Relaxed surfaces of InAlP2 (P-4m2)

Miller indices refer to the conventional cell with roughly a = 4.1 Å, c = 5.7 Å. A slab's termination, or an adsorbate's site, needn't be the most stable one. Unless it was free, the lattice is the bulk crystal's, which may come from another functional.

A (112) slab (5 Al, 5 In and 10 P atoms), relaxed in r2SCAN:
20
Lattice="5.6803 0 0 0 8.0425 0 0 0 22.5631" pbc="T T F"
P 4.33 1.917 6.973
P 4.11 6.157 7.178
In 5.407 4.071 7.642
Al 5.373 8.029 7.731
In 2.975 2.028 9.154
Al 2.953 6.045 9.24
P 1.536 7.966 9.177
P 1.543 4.125 9.373
P 4.333 5.96 11.215
In 0.098 0.019 11.282
P 4.333 2.119 11.348
Al 0.097 4.04 11.282
P 1.543 3.955 13.19
Al 2.953 2.035 13.323
P 1.536 0.113 13.386
In 2.975 6.052 13.409
Al 5.373 0.051 14.832
In 5.407 4.009 14.921
P 4.11 1.923 15.385
P 4.33 6.163 15.59

A (112) slab with CO added as an adsorbate (10 Al, 1 C, 10 In, 1 O and 20 P atoms), relaxed in r2SCAN with the first 22 atoms held:
42
Lattice="5.6803 8.0425 0 -5.6803 8.0425 0 0 0 22.5631" pbc="T T F"
P -1.35 1.917 5.723
P -1.35 9.96 5.723
P -1.57 6.157 5.928
P 4.11 6.157 5.928
In -0.273 4.071 6.392
In -0.273 12.113 6.392
Al -0.308 8.029 6.481
Al 5.373 8.029 6.481
P -4.145 7.966 7.927
P 1.536 7.966 7.927
In -2.705 10.07 7.904
In 2.975 10.07 7.904
Al -2.727 6.045 7.99
Al 2.953 6.045 7.99
P 1.543 4.125 8.123
P 1.543 12.167 8.123
Al 0.097 4.04 10.032
P -1.347 5.96 9.965
In -5.583 8.061 10.032
In 0.098 8.061 10.032
Al 0.097 12.082 10.032
P -1.347 14.003 9.965
P -1.346 2.124 10.1
P -1.347 10.165 10.102
P 1.536 3.95 11.952
P 1.535 12.005 11.951
In 2.961 6.057 12.143
P -4.139 8.16 12.137
P 1.535 8.162 12.106
Al -2.715 10.079 12.088
Al 2.947 10.081 12.072
In -2.699 6.057 12.16
Al 5.372 8.106 13.573
In -0.281 4.019 13.687
Al -0.174 8.12 13.732
In -0.287 12.066 13.68
P 4.101 9.967 14.142
P -1.566 9.973 14.157
P -1.359 6.172 14.34
P 4.313 6.185 14.329
C 0.945 8.203 15.518
O 1.385 8.195 16.553

A (112) slab with CO added as an adsorbate (10 Al, 1 C, 10 In, 1 O and 20 P atoms), relaxed in r2SCAN with the first 22 atoms held:
42
Lattice="5.6803 8.0425 0 -5.6803 8.0425 0 0 0 22.5631" pbc="T T F"
P -1.35 1.917 5.723
P -1.35 9.96 5.723
P -1.57 6.157 5.928
P 4.11 6.157 5.928
In -0.273 4.071 6.392
In -0.273 12.113 6.392
Al -0.308 8.029 6.481
Al 5.373 8.029 6.481
P -4.145 7.966 7.927
P 1.536 7.966 7.927
In -2.705 10.07 7.904
In 2.975 10.07 7.904
Al -2.727 6.045 7.99
Al 2.953 6.045 7.99
P 1.543 4.125 8.123
P 1.543 12.167 8.123
Al 0.097 4.04 10.032
P -1.347 5.96 9.965
In -5.583 8.061 10.032
In 0.098 8.061 10.032
Al 0.097 12.082 10.032
P -1.347 14.003 9.965
P -1.347 2.121 10.101
P -1.346 10.163 10.1
P 1.532 3.952 11.932
P 1.545 11.998 11.943
In 2.958 6.05 12.145
P -4.145 8.15 12.137
P 1.535 8.165 12.138
Al -2.735 10.081 12.07
Al 2.966 10.084 12.089
In -2.696 6.049 12.165
Al -0.307 8.094 13.586
Al 5.369 8.095 13.58
In -0.277 12.053 13.662
In -0.188 4.002 13.761
P -1.576 9.969 14.14
P 4.123 9.966 14.15
P -1.346 6.165 14.338
P 4.313 6.16 14.328
C 1.378 3.894 15.8
O 1.816 3.928 16.834

A (210) slab (14 Al, 14 In and 28 P atoms), relaxed in r2SCAN+rVV10:
56
Lattice="8.9592 0 0 0 11.3541 0 0 0 26.8828" pbc="T T F"
P 6.155 10.533 7.351
P 7.441 0.946 7.852
P 7.841 7.133 7.851
Al 0.971 8.014 7.879
In 2.881 6.174 8.282
In 3.976 11.005 8.4
P 1.786 3.992 8.76
Al 6.491 8.703 8.963
P 1.793 9.921 8.985
Al 6.352 2.317 9.371
In 8.919 5.58 9.626
In 8.874 0.117 9.815
P 4.56 7.39 9.77
P 4.277 1.564 9.986
Al 2.555 3.03 10.735
P 7.146 4.088 10.704
Al 2.707 8.558 10.796
P 7.256 9.834 10.881
In 5.35 5.725 11.533
P 0.854 1.615 11.632
P 0.882 7.188 11.552
In 5.403 11.333 11.725
P 3.578 4.193 12.521
Al 8.03 2.851 12.564
Al 8.139 8.51 12.589
P 3.558 9.851 12.592
In 1.818 5.763 13.428
P 6.289 7.229 13.382
In 1.765 0.086 13.455
P 6.254 1.552 13.501
Al 4.403 2.833 14.294
P 0.026 4.174 14.291
Al 4.513 8.528 14.319
P 0.006 9.87 14.361
In 7.14 5.656 15.157
In 7.193 0.048 15.35
P 2.701 1.511 15.331
P 2.73 7.292 15.251
P 5.287 4.157 16.001
Al 0.877 2.88 16.087
Al 1.028 8.707 16.147
P 5.397 9.765 16.179
P 8.266 7.241 16.897
P 7.982 1.713 17.113
In 3.669 5.794 17.067
In 3.623 11.257 17.256
Al 6.191 7.994 17.512
Al 6.051 3.026 17.92
P 1.791 4.244 17.897
P 1.798 9.669 18.123
In 8.567 5.327 18.483
In 0.703 0.497 18.601
P 4.702 1.456 19.032
Al 2.612 2.337 19.004
P 5.102 6.623 19.031
P 6.388 4.856 19.532

A (113) slab (14 Al, 14 In and 28 P atoms), relaxed in r2SCAN+rVV10 with the first 22 atoms held:
56
Lattice="5.6663 0 0 0 20.442 0 0 0 25.3553" pbc="T T F"
P 1.417 7.546 10.816
P 4.25 17.767 10.816
Al 2.833 9.442 11.104
Al 0 19.663 11.104
P 4.25 1.116 11.392
P 1.417 11.337 11.392
In 0 3.153 11.891
In 2.833 13.374 11.891
P 4.25 5.19 12.39
P 1.417 15.411 12.39
Al 0 7.086 12.678
Al 2.833 17.307 12.678
P 4.25 8.981 12.965
P 1.417 19.202 12.965
In 2.833 0.797 13.464
In 0 11.018 13.464
P 1.417 2.834 13.964
P 4.25 13.055 13.964
Al 2.833 4.73 14.251
Al 0 14.951 14.251
P 1.417 6.625 14.539
P 4.25 16.846 14.539
P 3.958 1.987 7.495
In 4.86 20.034 7.774
P 4.149 5.774 8.038
P 2.212 11.481 7.957
P 1.616 15.808 8.045
Al 5.225 3.692 8.391
Al 2.759 13.789 8.496
In 2.967 17.961 8.594
In 5.195 7.844 8.984
P 3.919 10.261 9.119
P 1.364 19.979 9.179
Al 2.763 1.482 9.465
Al 0.204 11.7 9.451
P 1.407 3.431 9.802
P 4.585 13.672 9.887
In 2.835 5.484 10.218
In 0.199 15.868 10.19
In 2.835 8.688 15.138
In 0.199 18.745 15.165
P 4.585 0.5 15.468
P 1.407 10.741 15.553
Al 0.204 2.471 15.904
Al 2.763 12.69 15.89
P 3.919 3.911 16.237
P 1.364 14.634 16.176
In 5.195 6.327 16.371
In 2.967 16.653 16.762
Al 2.759 0.382 16.859
Al 5.225 10.479 16.964
P 4.149 8.397 17.318
P 1.616 18.806 17.31
P 2.212 2.69 17.398
In 4.86 14.579 17.581
P 3.958 12.185 17.86

A (113) slab (7 Al, 7 In and 14 P atoms), relaxed in r2SCAN+rVV10 with the first 10 atoms held:
28
Lattice="5.6663 0 0 2.8331 10.221 0 0 0 24.8561" pbc="T T F"
P 7.083 7.546 10.816
Al 2.833 9.442 11.104
P 4.25 1.116 11.392
In 5.666 3.153 11.891
P 4.25 5.19 12.39
Al 5.666 7.086 12.678
P 4.25 8.981 12.965
In 2.833 0.797 13.464
P 1.417 2.834 13.964
Al 2.833 4.73 14.251
P 3.974 2.053 7.52
In 7.69 9.912 7.829
P 4.321 5.863 8.034
Al 5.278 3.771 8.388
In 5.775 7.877 8.607
P 4.194 9.858 9.222
Al 2.749 1.582 9.478
P 1.449 3.53 9.837
In 2.941 5.617 10.164
P 7.013 6.593 14.681
In 2.898 8.638 15.118
P 4.523 0.589 15.507
Al 5.86 2.57 15.918
P 3.895 3.993 16.296
In 5.179 6.47 16.523
Al 2.687 0.463 16.876
P 4.25 8.697 17.342
P 2.181 2.752 17.44

A (100) slab (6 Al, 6 In and 12 P atoms), relaxed in r2SCAN+rVV10 with the first 8 atoms held:
24
Lattice="4.0067 0 0 0 5.6771 0 0 0 36.3766" pbc="T T F"
In 0 0 15.183
P 2.003 1.546 15.183
Al 2.003 2.839 17.187
P 0 4.131 17.187
In 0 0 19.19
P 2.003 1.546 19.19
Al 2.003 2.839 21.193
P 0 4.131 21.193
P 2.003 1.719 7.028
In 0 0.381 7.593
Al 2.003 2.819 9.116
P 0 4.115 9.165
P 2.003 1.558 11.167
In 0 5.674 11.195
Al 2.003 2.83 13.174
P 0 4.122 13.186
P 2.003 1.532 23.177
In 0 5.66 23.219
Al 2.003 2.826 25.16
P 0 4.13 25.24
P 2.003 1.503 27.152
In 0 5.632 27.33
Al 2.003 3.195 28.772
P 0 4.208 29.461

A (112) slab (10 Al, 10 In and 20 P atoms), relaxed in r2SCAN+rVV10 with the first 16 atoms held:
40
Lattice="5.6663 0 0 0 8.021 0 0 0 32.5669" pbc="T T F"
P 1.417 3.939 13.186
Al 2.833 2.024 13.276
In 2.833 6.035 13.276
P 1.417 0.109 13.365
P 4.25 1.938 15.191
Al 0 0.023 15.281
In 0 4.033 15.281
P 4.25 6.129 15.371
P 1.417 7.958 17.196
In 2.833 2.032 17.286
Al 2.833 6.042 17.286
P 1.417 4.127 17.376
P 4.25 5.956 19.201
In 0 0.03 19.291
Al 0 4.041 19.291
P 4.25 2.126 19.381
P 4.212 1.914 6.967
P 3.984 6.138 7.157
In 5.287 4.063 7.649
Al 5.251 8.002 7.729
In 2.849 2.021 9.136
Al 2.831 6.031 9.215
P 1.416 7.946 9.185
P 1.429 4.114 9.383
P 4.239 5.946 11.167
In 5.651 0.034 11.294
P 4.208 2.115 11.327
Al 5.652 4.018 11.294
P 1.375 3.95 21.24
Al 2.819 2.047 21.273
In 2.818 6.031 21.273
P 1.406 0.119 21.4
P 4.262 1.952 23.184
Al 5.664 0.034 23.352
In 0.016 4.044 23.43
P 4.249 6.14 23.382
Al 2.417 6.084 24.838
In 2.454 2.002 24.918
P 1.151 7.948 25.41
P 1.379 4.152 25.6
